Relaxed structures from a DFT study of adsorbed atomic F on the (100) surface of Cu (Fm-3m); unreconstructed, with the step along [011], on the vicinal (9 -1 1) surface with terraces 11.4 Å wide, one F per 7.6 Å of step

They can include metastable forms, forms that only their symmetry keeps from distorting, and reference structures, such as a clean host or a free molecule. Many lattices were held, and may come from another functional.

A slab (81 Cu and 1 F atoms), relaxed in PBEsol with the first 39 atoms held:
82
Lattice="7.5721 0 0 3.786 11.4974 0 0 0 24.2" pbc="T T F"
Cu 1.262 2.078 5.507
Cu 3.786 2.078 5.507
Cu 6.31 2.078 5.507
Cu 3.786 4.571 5.898
Cu 6.31 4.571 5.898
Cu 8.834 4.571 5.898
Cu 3.786 7.065 6.29
Cu 6.31 7.065 6.29
Cu 8.834 7.065 6.29
Cu 3.786 9.558 6.682
Cu 6.31 9.558 6.682
Cu 8.834 9.558 6.682
Cu 2.524 0.554 7.074
Cu 5.048 0.554 7.074
Cu 7.572 0.554 7.074
Cu 2.524 3.048 7.466
Cu 5.048 3.048 7.466
Cu 7.572 3.048 7.466
Cu 2.524 5.541 7.857
Cu 5.048 5.541 7.857
Cu 7.572 5.541 7.857
Cu 5.048 8.034 8.249
Cu 7.572 8.034 8.249
Cu 10.096 8.034 8.249
Cu 5.048 10.528 8.641
Cu 7.572 10.528 8.641
Cu 10.096 10.528 8.641
Cu 1.262 1.524 9.033
Cu 3.786 1.524 9.033
Cu 6.31 1.524 9.033
Cu 3.786 4.017 9.425
Cu 6.31 4.017 9.425
Cu 8.834 4.017 9.425
Cu 3.786 6.511 9.816
Cu 6.31 6.511 9.816
Cu 8.834 6.511 9.816
Cu 3.786 9.004 10.208
Cu 6.31 9.004 10.208
Cu 8.834 9.004 10.208
Cu 0.001 0.001 10.605
Cu 2.523 0.001 10.605
Cu 5.048 0.009 10.618
Cu 2.527 2.482 10.993
Cu 5.048 2.486 11.004
Cu 7.569 2.482 10.993
Cu 2.527 4.987 11.374
Cu 5.048 4.977 11.384
Cu 7.569 4.987 11.374
Cu 2.523 7.483 11.776
Cu 5.048 7.468 11.783
Cu 7.573 7.483 11.776
Cu 5.048 9.981 12.171
Cu 7.574 9.983 12.176
Cu 10.094 9.983 12.176
Cu 1.262 0.962 12.598
Cu 3.775 0.955 12.599
Cu 6.321 0.955 12.599
Cu 1.262 3.465 12.918
Cu 3.771 3.455 12.955
Cu 6.325 3.455 12.955
Cu 3.773 5.939 13.342
Cu 6.323 5.939 13.342
Cu 8.834 5.935 13.341
Cu 3.789 8.449 13.717
Cu 6.307 8.449 13.717
Cu 8.834 8.456 13.716
Cu 3.788 10.961 14.181
Cu 6.308 10.961 14.181
Cu 8.834 10.982 14.193
Cu 2.556 1.927 14.514
Cu 7.54 1.927 14.514
Cu 5.048 1.964 14.478
Cu 5.048 4.433 14.841
Cu 2.556 4.464 14.901
Cu 7.54 4.464 14.901
Cu 2.524 6.932 15.236
Cu 5.048 6.904 15.24
Cu 7.572 6.932 15.236
Cu 5.048 9.36 15.591
Cu 7.573 9.377 15.589
Cu 10.095 9.377 15.589
F 1.262 3.025 15.91

A slab (81 Cu and 1 F atoms), relaxed in PBEsol with the first 39 atoms held:
82
Lattice="7.5721 0 0 3.786 11.4974 0 0 0 24.2" pbc="T T F"
Cu 1.262 2.078 5.507
Cu 3.786 2.078 5.507
Cu 6.31 2.078 5.507
Cu 3.786 4.571 5.898
Cu 6.31 4.571 5.898
Cu 8.834 4.571 5.898
Cu 3.786 7.065 6.29
Cu 6.31 7.065 6.29
Cu 8.834 7.065 6.29
Cu 3.786 9.558 6.682
Cu 6.31 9.558 6.682
Cu 8.834 9.558 6.682
Cu 2.524 0.554 7.074
Cu 5.048 0.554 7.074
Cu 7.572 0.554 7.074
Cu 2.524 3.048 7.466
Cu 5.048 3.048 7.466
Cu 7.572 3.048 7.466
Cu 2.524 5.541 7.857
Cu 5.048 5.541 7.857
Cu 7.572 5.541 7.857
Cu 5.048 8.034 8.249
Cu 7.572 8.034 8.249
Cu 10.096 8.034 8.249
Cu 5.048 10.528 8.641
Cu 7.572 10.528 8.641
Cu 10.096 10.528 8.641
Cu 1.262 1.524 9.033
Cu 3.786 1.524 9.033
Cu 6.31 1.524 9.033
Cu 3.786 4.017 9.425
Cu 6.31 4.017 9.425
Cu 8.834 4.017 9.425
Cu 3.786 6.511 9.816
Cu 6.31 6.511 9.816
Cu 8.834 6.511 9.816
Cu 3.786 9.004 10.208
Cu 6.31 9.004 10.208
Cu 8.834 9.004 10.208
Cu 3.786 11.496 10.603
Cu 6.31 11.494 10.611
Cu 8.835 11.496 10.603
Cu 2.524 2.475 11.003
Cu 5.048 2.481 10.997
Cu 7.573 2.481 10.997
Cu 2.524 4.979 11.374
Cu 5.049 4.98 11.377
Cu 7.571 4.98 11.377
Cu 2.524 7.487 11.772
Cu 5.046 7.486 11.775
Cu 7.574 7.486 11.775
Cu 5.041 9.981 12.189
Cu 7.579 9.981 12.189
Cu 10.096 9.988 12.199
Cu 1.259 0.947 12.594
Cu 3.789 0.947 12.594
Cu 6.31 0.951 12.591
Cu 1.265 3.456 12.946
Cu 3.783 3.456 12.946
Cu 6.31 3.455 12.947
Cu 3.785 5.948 13.323
Cu 8.835 5.948 13.323
Cu 6.31 5.953 13.326
Cu 6.31 8.438 13.711
Cu 3.779 8.451 13.729
Cu 8.841 8.451 13.729
Cu 3.823 10.983 14.203
Cu 6.31 10.963 14.197
Cu 8.797 10.983 14.203
Cu 2.524 1.955 14.489
Cu 5.037 1.989 14.48
Cu 7.583 1.989 14.48
Cu 2.524 4.442 14.849
Cu 5.046 4.445 14.848
Cu 7.574 4.445 14.848
Cu 2.524 6.919 15.238
Cu 5.043 6.9 15.236
Cu 7.577 6.9 15.236
Cu 5.077 9.326 15.599
Cu 7.543 9.326 15.599
Cu 10.096 9.293 15.671
F 10.096 11.247 15.993

A slab (81 Cu and 1 F atoms), relaxed in PBEsol with the first 39 atoms held:
82
Lattice="7.5721 0 0 3.786 11.4974 0 0 0 24.2" pbc="T T F"
Cu 1.262 2.078 5.507
Cu 3.786 2.078 5.507
Cu 6.31 2.078 5.507
Cu 3.786 4.571 5.898
Cu 6.31 4.571 5.898
Cu 8.834 4.571 5.898
Cu 3.786 7.065 6.29
Cu 6.31 7.065 6.29
Cu 8.834 7.065 6.29
Cu 3.786 9.558 6.682
Cu 6.31 9.558 6.682
Cu 8.834 9.558 6.682
Cu 2.524 0.554 7.074
Cu 5.048 0.554 7.074
Cu 7.572 0.554 7.074
Cu 2.524 3.048 7.466
Cu 5.048 3.048 7.466
Cu 7.572 3.048 7.466
Cu 2.524 5.541 7.857
Cu 5.048 5.541 7.857
Cu 7.572 5.541 7.857
Cu 5.048 8.034 8.249
Cu 7.572 8.034 8.249
Cu 10.096 8.034 8.249
Cu 5.048 10.528 8.641
Cu 7.572 10.528 8.641
Cu 10.096 10.528 8.641
Cu 1.262 1.524 9.033
Cu 3.786 1.524 9.033
Cu 6.31 1.524 9.033
Cu 3.786 4.017 9.425
Cu 6.31 4.017 9.425
Cu 8.834 4.017 9.425
Cu 3.786 6.511 9.816
Cu 6.31 6.511 9.816
Cu 8.834 6.511 9.816
Cu 3.786 9.004 10.208
Cu 6.31 9.004 10.208
Cu 8.834 9.004 10.208
Cu 0 0.001 10.602
Cu 2.523 0.001 10.606
Cu 5.049 0.001 10.606
Cu 2.524 2.487 11.002
Cu 5.048 2.487 11.002
Cu 7.572 2.494 11.012
Cu 2.526 4.979 11.382
Cu 5.046 4.979 11.382
Cu 7.572 4.977 11.383
Cu 2.525 7.478 11.776
Cu 5.047 7.478 11.776
Cu 7.572 7.465 11.783
Cu 5.047 9.98 12.177
Cu 7.572 9.976 12.169
Cu 10.097 9.98 12.177
Cu 1.256 0.949 12.582
Cu 3.786 0.948 12.584
Cu 6.316 0.949 12.582
Cu 1.28 3.461 12.972
Cu 3.786 3.462 12.978
Cu 6.292 3.461 12.972
Cu 3.786 5.934 13.35
Cu 6.292 5.933 13.343
Cu 8.852 5.933 13.343
Cu 3.786 8.451 13.718
Cu 6.314 8.451 13.715
Cu 8.83 8.451 13.715
Cu 3.786 10.983 14.19
Cu 6.314 10.962 14.183
Cu 8.831 10.962 14.183
Cu 2.512 1.918 14.472
Cu 5.06 1.918 14.472
Cu 7.572 1.963 14.489
Cu 7.572 4.439 14.841
Cu 2.46 4.424 14.957
Cu 5.112 4.424 14.957
Cu 7.572 6.906 15.231
Cu 2.512 6.953 15.231
Cu 5.06 6.953 15.231
Cu 5.046 9.388 15.589
Cu 7.572 9.36 15.595
Cu 10.098 9.388 15.589
F 3.786 4.202 16.373

A slab (81 Cu and 1 F atoms), relaxed in PBEsol with the first 39 atoms held:
82
Lattice="7.5721 0 0 3.786 11.4974 0 0 0 24.2" pbc="T T F"
Cu 1.262 2.078 5.507
Cu 3.786 2.078 5.507
Cu 6.31 2.078 5.507
Cu 3.786 4.571 5.898
Cu 6.31 4.571 5.898
Cu 8.834 4.571 5.898
Cu 3.786 7.065 6.29
Cu 6.31 7.065 6.29
Cu 8.834 7.065 6.29
Cu 3.786 9.558 6.682
Cu 6.31 9.558 6.682
Cu 8.834 9.558 6.682
Cu 2.524 0.554 7.074
Cu 5.048 0.554 7.074
Cu 7.572 0.554 7.074
Cu 2.524 3.048 7.466
Cu 5.048 3.048 7.466
Cu 7.572 3.048 7.466
Cu 2.524 5.541 7.857
Cu 5.048 5.541 7.857
Cu 7.572 5.541 7.857
Cu 5.048 8.034 8.249
Cu 7.572 8.034 8.249
Cu 10.096 8.034 8.249
Cu 5.048 10.528 8.641
Cu 7.572 10.528 8.641
Cu 10.096 10.528 8.641
Cu 1.262 1.524 9.033
Cu 3.786 1.524 9.033
Cu 6.31 1.524 9.033
Cu 3.786 4.017 9.425
Cu 6.31 4.017 9.425
Cu 8.834 4.017 9.425
Cu 3.786 6.511 9.816
Cu 6.31 6.511 9.816
Cu 8.834 6.511 9.816
Cu 3.786 9.004 10.208
Cu 6.31 9.004 10.208
Cu 8.834 9.004 10.208
Cu 0.001 0.002 10.606
Cu 2.524 0.002 10.611
Cu 5.047 0.002 10.606
Cu 2.524 2.486 11
Cu 5.046 2.487 11.008
Cu 7.574 2.487 11.008
Cu 2.524 4.979 11.38
Cu 5.048 4.978 11.382
Cu 7.572 4.978 11.382
Cu 2.524 7.48 11.774
Cu 5.046 7.475 11.779
Cu 7.574 7.475 11.779
Cu 5.046 9.98 12.176
Cu 7.574 9.98 12.176
Cu 10.096 9.978 12.18
Cu 6.31 0.943 12.583
Cu 1.263 0.955 12.595
Cu 3.785 0.955 12.595
Cu 1.273 3.462 12.974
Cu 3.775 3.462 12.974
Cu 6.31 3.452 12.964
Cu 3.775 5.933 13.343
Cu 6.31 5.945 13.337
Cu 8.845 5.933 13.343
Cu 3.786 8.445 13.722
Cu 8.834 8.445 13.722
Cu 6.31 8.458 13.717
Cu 3.787 10.973 14.189
Cu 6.31 10.967 14.189
Cu 8.833 10.973 14.189
Cu 2.524 1.932 14.502
Cu 5.057 1.949 14.486
Cu 7.563 1.949 14.486
Cu 2.524 4.435 14.948
Cu 5.068 4.436 14.871
Cu 7.552 4.436 14.871
Cu 2.524 6.939 15.247
Cu 5.055 6.922 15.232
Cu 7.566 6.922 15.232
Cu 5.047 9.371 15.594
Cu 7.574 9.371 15.594
Cu 10.096 9.382 15.591
F 2.524 4.122 16.744

A slab (81 Cu and 1 F atoms), relaxed in PBEsol with the first 39 atoms held:
82
Lattice="7.5721 0 0 3.786 11.4974 0 0 0 24.2" pbc="T T F"
Cu 1.262 2.078 5.507
Cu 3.786 2.078 5.507
Cu 6.31 2.078 5.507
Cu 3.786 4.571 5.898
Cu 6.31 4.571 5.898
Cu 8.834 4.571 5.898
Cu 3.786 7.065 6.29
Cu 6.31 7.065 6.29
Cu 8.834 7.065 6.29
Cu 3.786 9.558 6.682
Cu 6.31 9.558 6.682
Cu 8.834 9.558 6.682
Cu 2.524 0.554 7.074
Cu 5.048 0.554 7.074
Cu 7.572 0.554 7.074
Cu 2.524 3.048 7.466
Cu 5.048 3.048 7.466
Cu 7.572 3.048 7.466
Cu 2.524 5.541 7.857
Cu 5.048 5.541 7.857
Cu 7.572 5.541 7.857
Cu 5.048 8.034 8.249
Cu 7.572 8.034 8.249
Cu 10.096 8.034 8.249
Cu 5.048 10.528 8.641
Cu 7.572 10.528 8.641
Cu 10.096 10.528 8.641
Cu 1.262 1.524 9.033
Cu 3.786 1.524 9.033
Cu 6.31 1.524 9.033
Cu 3.786 4.017 9.425
Cu 6.31 4.017 9.425
Cu 8.834 4.017 9.425
Cu 3.786 6.511 9.816
Cu 6.31 6.511 9.816
Cu 8.834 6.511 9.816
Cu 3.786 9.004 10.208
Cu 6.31 9.004 10.208
Cu 8.834 9.004 10.208
Cu 0.001 -0.001 10.605
Cu 2.524 -0.001 10.607
Cu 5.047 -0.001 10.605
Cu 2.524 2.481 11.001
Cu 5.048 2.483 11
Cu 7.572 2.483 11
Cu 2.524 4.977 11.382
Cu 5.049 4.98 11.381
Cu 7.571 4.98 11.381
Cu 2.524 7.479 11.771
Cu 5.046 7.488 11.786
Cu 7.574 7.488 11.786
Cu 5.049 9.974 12.177
Cu 7.571 9.974 12.177
Cu 10.096 9.976 12.177
Cu 1.262 0.944 12.59
Cu 3.786 0.944 12.59
Cu 6.31 0.949 12.588
Cu 1.262 3.45 12.954
Cu 3.786 3.45 12.954
Cu 6.31 3.451 12.957
Cu 3.788 5.948 13.331
Cu 6.31 5.949 13.332
Cu 8.832 5.948 13.331
Cu 3.768 8.461 13.743
Cu 6.31 8.459 13.741
Cu 8.852 8.461 13.743
Cu 3.786 10.96 14.168
Cu 6.31 10.972 14.19
Cu 8.835 10.96 14.168
Cu 2.524 1.954 14.492
Cu 5.046 1.952 14.487
Cu 7.574 1.952 14.487
Cu 2.524 4.432 14.852
Cu 5.048 4.437 14.853
Cu 7.572 4.437 14.853
Cu 2.524 6.901 15.225
Cu 5.048 6.916 15.233
Cu 7.572 6.916 15.233
Cu 5.062 9.378 15.613
Cu 7.558 9.378 15.613
Cu 10.096 9.368 15.683
F 10.096 10.056 17.347

A slab (81 Cu and 1 F atoms), relaxed in PBEsol with the first 39 atoms held:
82
Lattice="7.5721 0 0 3.786 11.4974 0 0 0 24.2" pbc="T T F"
Cu 1.262 2.078 5.507
Cu 3.786 2.078 5.507
Cu 6.31 2.078 5.507
Cu 3.786 4.571 5.898
Cu 6.31 4.571 5.898
Cu 8.834 4.571 5.898
Cu 3.786 7.065 6.29
Cu 6.31 7.065 6.29
Cu 8.834 7.065 6.29
Cu 3.786 9.558 6.682
Cu 6.31 9.558 6.682
Cu 8.834 9.558 6.682
Cu 2.524 0.554 7.074
Cu 5.048 0.554 7.074
Cu 7.572 0.554 7.074
Cu 2.524 3.048 7.466
Cu 5.048 3.048 7.466
Cu 7.572 3.048 7.466
Cu 2.524 5.541 7.857
Cu 5.048 5.541 7.857
Cu 7.572 5.541 7.857
Cu 5.048 8.034 8.249
Cu 7.572 8.034 8.249
Cu 10.096 8.034 8.249
Cu 5.048 10.528 8.641
Cu 7.572 10.528 8.641
Cu 10.096 10.528 8.641
Cu 1.262 1.524 9.033
Cu 3.786 1.524 9.033
Cu 6.31 1.524 9.033
Cu 3.786 4.017 9.425
Cu 6.31 4.017 9.425
Cu 8.834 4.017 9.425
Cu 3.786 6.511 9.816
Cu 6.31 6.511 9.816
Cu 8.834 6.511 9.816
Cu 3.786 9.004 10.208
Cu 6.31 9.004 10.208
Cu 8.834 9.004 10.208
Cu 2.525 0.005 10.607
Cu 5.047 0.005 10.607
Cu 7.572 0.01 10.615
Cu 2.526 2.483 11.003
Cu 5.046 2.483 11.003
Cu 7.572 2.483 11.001
Cu 2.524 4.974 11.38
Cu 5.048 4.974 11.38
Cu 7.572 4.965 11.385
Cu 2.525 7.477 11.772
Cu 5.047 7.477 11.772
Cu 7.572 7.476 11.768
Cu 5.043 9.98 12.167
Cu 7.572 9.979 12.17
Cu 10.101 9.98 12.167
Cu 1.278 0.957 12.606
Cu 3.786 0.958 12.608
Cu 6.294 0.957 12.606
Cu 1.278 3.439 12.967
Cu 3.786 3.44 12.972
Cu 6.294 3.439 12.967
Cu 3.786 5.946 13.329
Cu 6.313 5.946 13.324
Cu 8.831 5.946 13.324
Cu 6.31 8.437 13.714
Cu 8.834 8.437 13.714
Cu 3.786 8.452 13.714
Cu 6.303 10.933 14.155
Cu 8.841 10.933 14.155
Cu 3.786 10.975 14.191
Cu 7.572 1.954 14.481
Cu 2.463 1.937 14.585
Cu 5.109 1.937 14.585
Cu 7.572 4.426 14.851
Cu 2.511 4.474 14.852
Cu 5.062 4.474 14.852
Cu 2.525 6.921 15.238
Cu 5.047 6.921 15.238
Cu 7.572 6.893 15.238
Cu 7.572 9.347 15.585
Cu 5.047 9.365 15.589
Cu 10.097 9.365 15.589
F 3.786 1.862 16.022

A slab (81 Cu and 1 F atoms), relaxed in PBEsol with the first 39 atoms held:
82
Lattice="7.5721 0 0 3.786 11.4974 0 0 0 24.2" pbc="T T F"
Cu 1.262 2.078 5.507
Cu 3.786 2.078 5.507
Cu 6.31 2.078 5.507
Cu 3.786 4.571 5.898
Cu 6.31 4.571 5.898
Cu 8.834 4.571 5.898
Cu 3.786 7.065 6.29
Cu 6.31 7.065 6.29
Cu 8.834 7.065 6.29
Cu 3.786 9.558 6.682
Cu 6.31 9.558 6.682
Cu 8.834 9.558 6.682
Cu 2.524 0.554 7.074
Cu 5.048 0.554 7.074
Cu 7.572 0.554 7.074
Cu 2.524 3.048 7.466
Cu 5.048 3.048 7.466
Cu 7.572 3.048 7.466
Cu 2.524 5.541 7.857
Cu 5.048 5.541 7.857
Cu 7.572 5.541 7.857
Cu 5.048 8.034 8.249
Cu 7.572 8.034 8.249
Cu 10.096 8.034 8.249
Cu 5.048 10.528 8.641
Cu 7.572 10.528 8.641
Cu 10.096 10.528 8.641
Cu 1.262 1.524 9.033
Cu 3.786 1.524 9.033
Cu 6.31 1.524 9.033
Cu 3.786 4.017 9.425
Cu 6.31 4.017 9.425
Cu 8.834 4.017 9.425
Cu 3.786 6.511 9.816
Cu 6.31 6.511 9.816
Cu 8.834 6.511 9.816
Cu 3.786 9.004 10.208
Cu 6.31 9.004 10.208
Cu 8.834 9.004 10.208
Cu 0 0.002 10.605
Cu 2.524 0.002 10.605
Cu 5.048 0.003 10.604
Cu 2.524 2.487 11
Cu 5.048 2.489 10.998
Cu 7.573 2.487 11
Cu 2.524 4.986 11.382
Cu 5.048 4.987 11.379
Cu 7.572 4.986 11.382
Cu 2.524 7.488 11.777
Cu 5.048 7.499 11.793
Cu 7.572 7.488 11.777
Cu 5.048 9.98 12.175
Cu 7.571 9.981 12.175
Cu 10.097 9.981 12.175
Cu 1.262 0.949 12.589
Cu 3.784 0.958 12.584
Cu 6.312 0.958 12.584
Cu 1.262 3.457 12.951
Cu 3.786 3.461 12.953
Cu 6.31 3.461 12.953
Cu 3.791 5.96 13.33
Cu 6.305 5.96 13.33
Cu 8.834 5.957 13.331
Cu 3.759 8.473 13.747
Cu 6.337 8.473 13.747
Cu 8.834 8.468 13.747
Cu 8.834 10.965 14.143
Cu 3.779 10.977 14.18
Cu 6.317 10.977 14.18
Cu 2.524 1.96 14.487
Cu 5.048 1.961 14.482
Cu 7.572 1.96 14.487
Cu 2.523 4.437 14.851
Cu 7.573 4.437 14.851
Cu 5.048 4.45 14.853
Cu 2.529 6.901 15.226
Cu 5.048 6.934 15.237
Cu 7.567 6.901 15.226
Cu 5.048 9.393 15.577
Cu 7.517 9.386 15.689
Cu 10.151 9.386 15.689
F 8.834 9.715 17.059
